Relaxed structures: P63/mmc MoTe2(0001) on Pnma SrCO3(001)

6 cells of MoTe2(0001) on 2 of SrCO3(001), with [1-100] along [100]; the film is strained by −3.7% and −4.0% in the plane and +3.2% along its normal. The learned potential PET-MAD placed the film on the substrate, for up to three pairs of terminations. DFT then relaxed up to 6 Å on each side of the interface, with the rest of the substrate held and the rest of the film rigid, and the same atoms of each slab alone.

The interface (20 C, 24 Mo, 60 O, 20 Sr and 48 Te atoms), relaxed in r2SCAN+rVV10:
172
Lattice="0 5.9142 0 -10.2148 0 0 0 0 61.44" pbc="T T F"
O -6.387 0.753 6.698
O -1.279 0.753 6.698
Sr -8.938 1.605 6.938
Sr -3.83 1.605 6.938
O -7.508 3.472 7.547
O -2.401 3.472 7.547
O -5.261 3.467 7.55
O -0.154 3.467 7.55
C -6.385 0.563 7.955
C -1.278 0.563 7.955
C -6.385 3.491 8.168
C -1.278 3.491 8.168
O -7.493 0.512 8.624
O -5.275 0.505 8.621
O -2.386 0.512 8.624
O -0.167 0.505 8.621
O -6.386 3.569 9.463
O -1.278 3.569 9.463
Sr -8.938 4.474 9.505
Sr -3.831 4.474 9.505
Sr -6.383 1.447 10.894
Sr -1.276 1.447 10.894
O -8.938 2.358 10.933
O -3.831 2.358 10.933
O -10.056 5.388 11.713
O -7.82 5.388 11.713
O -4.949 5.388 11.713
O -2.712 5.388 11.713
C -8.938 2.432 12.215
C -3.831 2.432 12.215
C -8.938 5.389 12.363
C -3.831 5.389 12.363
O -10.056 2.431 12.865
O -7.82 2.431 12.865
O -4.949 2.431 12.865
O -2.712 2.431 12.865
Sr -6.384 4.395 13.687
Sr -1.277 4.395 13.687
O -8.938 5.327 13.652
O -3.831 5.327 13.652
O -6.384 0.587 15.129
O -1.277 0.587 15.129
Sr -8.938 1.519 15.094
Sr -3.831 1.519 15.094
O -7.503 3.483 15.917
O -5.266 3.483 15.917
O -2.395 3.483 15.917
O -0.158 3.483 15.917
C -6.384 0.525 16.418
C -1.277 0.525 16.418
C -6.384 3.482 16.567
C -1.277 3.482 16.567
O -7.503 0.526 17.068
O -5.266 0.526 17.068
O -2.395 0.526 17.068
O -0.158 0.526 17.068
O -6.384 3.544 17.856
O -1.277 3.544 17.856
Sr -8.938 4.476 17.891
Sr -3.831 4.476 17.891
Sr -6.384 1.438 19.298
Sr -1.277 1.438 19.298
O -8.938 2.37 19.333
O -3.831 2.37 19.333
O -10.056 5.388 20.12
O -7.82 5.388 20.12
O -4.949 5.388 20.12
O -2.712 5.388 20.12
C -8.938 2.432 20.622
C -3.831 2.432 20.622
C -8.938 5.389 20.77
C -3.831 5.389 20.77
O -10.056 2.431 21.272
O -7.82 2.431 21.272
O -4.949 2.431 21.272
O -2.712 2.431 21.272
Sr -6.388 4.407 22.093
Sr -1.273 4.407 22.093
O -8.938 5.321 22.053
O -3.831 5.32 22.054
O -6.384 0.601 23.545
O -1.279 0.601 23.545
Sr -8.938 1.515 23.49
Sr -3.831 1.514 23.484
O -7.51 3.48 24.328
O -5.287 3.463 24.315
O -2.376 3.463 24.314
O -0.152 3.478 24.329
C -6.386 0.547 24.844
C -1.276 0.546 24.844
C -6.396 3.522 24.986
C -1.267 3.52 24.986
O -7.511 0.537 25.461
O -5.261 0.532 25.463
O -2.401 0.531 25.463
O -0.151 0.536 25.46
Sr -3.832 4.544 26.006
Sr -8.939 4.561 26.069
O -6.387 3.701 26.247
O -1.277 3.698 26.247
Te -8.961 2.479 29.216
Te -5.546 2.478 29.206
Te -2.162 2.478 29.206
Te -7.253 5.444 29.217
Te -0.456 5.444 29.216
Te -3.855 5.449 29.282
Mo -7.247 1.497 31.059
Mo -3.854 1.52 31.083
Mo -0.46 1.497 31.058
Mo -5.576 4.436 31.072
Mo -2.132 4.436 31.072
Mo -8.962 4.461 31.063
Te -8.962 2.484 32.898
Te -5.565 2.482 32.93
Te -2.143 2.482 32.929
Te -7.264 5.444 32.913
Te -3.854 5.435 32.905
Te -0.445 5.445 32.913
Te -7.255 1.49 36.45
Te -3.85 1.49 36.45
Te -0.445 1.49 36.45
Te -8.957 4.447 36.45
Te -5.552 4.447 36.45
Te -2.147 4.447 36.45
Mo -8.958 2.478 38.297
Mo -5.553 2.478 38.297
Mo -2.148 2.478 38.297
Mo -7.255 5.435 38.297
Mo -3.85 5.435 38.297
Mo -0.445 5.435 38.297
Te -7.256 1.492 40.144
Te -3.851 1.492 40.144
Te -0.446 1.492 40.144
Te -8.959 4.449 40.144
Te -5.554 4.449 40.144
Te -2.149 4.449 40.144
Te -8.954 2.475 43.8
Te -5.549 2.475 43.8
Te -2.144 2.475 43.8
Te -7.252 5.432 43.8
Te -3.847 5.432 43.8
Te -0.442 5.432 43.8
Mo -7.253 1.49 45.646
Mo -3.848 1.49 45.646
Mo -0.443 1.49 45.646
Mo -8.955 4.447 45.646
Mo -5.55 4.447 45.646
Mo -2.146 4.447 45.646
Te -8.956 2.478 47.494
Te -5.551 2.478 47.494
Te -2.146 2.478 47.494
Te -7.253 5.435 47.494
Te -3.849 5.435 47.494
Te -0.444 5.435 47.494
Te -7.257 1.488 51.042
Te -3.853 1.488 51.042
Te -0.448 1.488 51.042
Te -8.96 4.445 51.042
Te -5.555 4.445 51.042
Te -2.15 4.445 51.042
Mo -8.961 2.476 52.889
Mo -5.556 2.476 52.889
Mo -2.151 2.476 52.889
Mo -7.258 5.433 52.889
Mo -3.853 5.433 52.889
Mo -0.448 5.433 52.889
Te -7.255 1.489 54.729
Te -3.85 1.489 54.729
Te -0.445 1.489 54.729
Te -8.958 4.446 54.729
Te -5.553 4.446 54.729
Te -2.148 4.446 54.729

The slab of Pnma SrCO3(001) alone (20 C, 60 O and 20 Sr atoms), relaxed in r2SCAN+rVV10:
100
Lattice="0 5.9142 0 -10.2148 0 0 0 0 33.6" pbc="T T F"
O -6.387 0.753 7.005
O -1.279 0.753 7.005
Sr -8.938 1.605 7.245
Sr -3.83 1.605 7.245
O -7.508 3.472 7.854
O -5.261 3.467 7.857
O -2.401 3.472 7.854
O -0.154 3.467 7.857
C -6.385 0.563 8.262
C -1.278 0.563 8.262
C -6.385 3.491 8.475
C -1.278 3.491 8.475
O -7.493 0.512 8.931
O -5.275 0.505 8.928
O -2.386 0.512 8.931
O -0.167 0.505 8.928
O -6.386 3.569 9.77
O -1.278 3.569 9.77
Sr -8.938 4.474 9.812
Sr -3.831 4.474 9.812
Sr -6.383 1.447 11.201
Sr -1.276 1.447 11.201
O -8.938 2.358 11.24
O -3.831 2.358 11.24
O -10.056 5.388 12.02
O -7.82 5.388 12.02
O -4.949 5.388 12.02
O -2.712 5.388 12.02
C -8.938 2.432 12.522
C -3.831 2.432 12.522
C -8.938 5.389 12.67
C -3.831 5.389 12.67
O -10.056 2.431 13.172
O -7.82 2.431 13.172
O -4.949 2.431 13.172
O -2.712 2.431 13.172
Sr -6.384 4.395 13.994
Sr -1.277 4.395 13.994
O -8.938 5.327 13.959
O -3.831 5.327 13.959
O -6.384 0.587 15.436
O -1.277 0.587 15.436
Sr -8.938 1.519 15.401
Sr -3.831 1.519 15.401
O -7.503 3.483 16.224
O -5.266 3.483 16.224
O -2.395 3.483 16.224
O -0.158 3.483 16.224
C -6.384 0.525 16.725
C -1.277 0.525 16.725
C -6.384 3.482 16.874
C -1.277 3.482 16.874
O -7.503 0.526 17.375
O -5.266 0.526 17.375
O -2.395 0.526 17.375
O -0.158 0.526 17.375
O -6.384 3.544 18.163
O -1.277 3.544 18.163
Sr -8.938 4.476 18.198
Sr -3.831 4.476 18.198
Sr -6.384 1.438 19.605
Sr -1.277 1.438 19.605
O -8.938 2.37 19.64
O -3.831 2.37 19.64
O -10.056 5.388 20.427
O -7.82 5.388 20.427
O -4.949 5.388 20.427
O -2.712 5.388 20.427
C -8.938 2.432 20.929
C -3.831 2.432 20.929
C -8.938 5.389 21.077
C -3.831 5.389 21.077
O -10.056 2.431 21.579
O -7.82 2.431 21.579
O -4.949 2.431 21.579
O -2.712 2.431 21.579
Sr -6.384 4.402 22.409
Sr -1.277 4.402 22.409
O -8.938 5.317 22.36
O -3.831 5.317 22.36
O -6.385 0.614 23.826
O -1.277 0.614 23.826
Sr -8.938 1.517 23.791
Sr -3.83 1.517 23.791
O -7.496 3.471 24.659
O -5.272 3.469 24.66
O -2.389 3.471 24.659
O -0.164 3.47 24.66
C -6.384 0.532 25.123
C -1.277 0.532 25.123
C -6.384 3.519 25.327
C -1.276 3.519 25.327
O -7.509 0.507 25.741
O -5.259 0.506 25.74
O -2.401 0.507 25.741
O -0.152 0.506 25.74
Sr -8.937 4.553 26.369
Sr -3.83 4.552 26.369
O -6.384 3.694 26.587
O -1.277 3.694 26.587

The strained slab of P63/mmc MoTe2(0001) alone (24 Mo and 48 Te atoms), relaxed in r2SCAN+rVV10:
72
Lattice="0 5.9142 0 -10.2148 0 0 0 0 40.32" pbc="T T F"
Te -8.971 2.498 7.407
Te -5.566 2.499 7.407
Te -2.161 2.499 7.407
Te -7.269 5.456 7.407
Te -3.863 5.456 7.407
Te -0.459 5.457 7.406
Mo -7.268 1.512 9.25
Mo -3.863 1.511 9.25
Mo -0.458 1.511 9.25
Mo -8.971 4.469 9.25
Mo -5.566 4.469 9.25
Mo -2.161 4.469 9.249
Te -8.971 2.499 11.096
Te -5.566 2.499 11.096
Te -2.161 2.499 11.096
Te -7.269 5.456 11.096
Te -3.863 5.456 11.096
Te -0.459 5.455 11.096
Te -7.271 1.511 14.633
Te -3.866 1.511 14.633
Te -0.461 1.511 14.633
Te -8.974 4.468 14.633
Te -5.569 4.468 14.633
Te -2.164 4.468 14.633
Mo -8.974 2.498 16.48
Mo -5.569 2.498 16.48
Mo -2.164 2.498 16.48
Mo -7.272 5.456 16.48
Mo -3.867 5.456 16.48
Mo -0.462 5.456 16.48
Te -7.273 1.513 18.327
Te -3.868 1.513 18.327
Te -0.463 1.513 18.327
Te -8.975 4.47 18.327
Te -5.571 4.47 18.327
Te -2.166 4.47 18.327
Te -8.971 2.496 21.983
Te -5.566 2.496 21.983
Te -2.161 2.496 21.983
Te -7.268 5.453 21.983
Te -3.863 5.453 21.983
Te -0.458 5.453 21.983
Mo -7.269 1.511 23.829
Mo -3.865 1.511 23.829
Mo -0.46 1.511 23.829
Mo -8.972 4.468 23.829
Mo -5.567 4.468 23.829
Mo -2.162 4.468 23.829
Te -8.973 2.498 25.677
Te -5.567 2.498 25.677
Te -2.163 2.498 25.677
Te -7.27 5.456 25.677
Te -3.865 5.456 25.677
Te -0.46 5.456 25.677
Te -7.274 1.509 29.225
Te -3.869 1.509 29.225
Te -0.464 1.509 29.225
Te -8.976 4.466 29.225
Te -5.572 4.466 29.225
Te -2.167 4.466 29.225
Mo -8.977 2.497 31.072
Mo -5.572 2.497 31.072
Mo -2.167 2.497 31.072
Mo -7.275 5.454 31.072
Mo -3.87 5.454 31.072
Mo -0.465 5.454 31.072
Te -7.272 1.51 32.912
Te -3.867 1.51 32.912
Te -0.462 1.51 32.912
Te -8.975 4.467 32.912
Te -5.57 4.467 32.912
Te -2.165 4.467 32.912
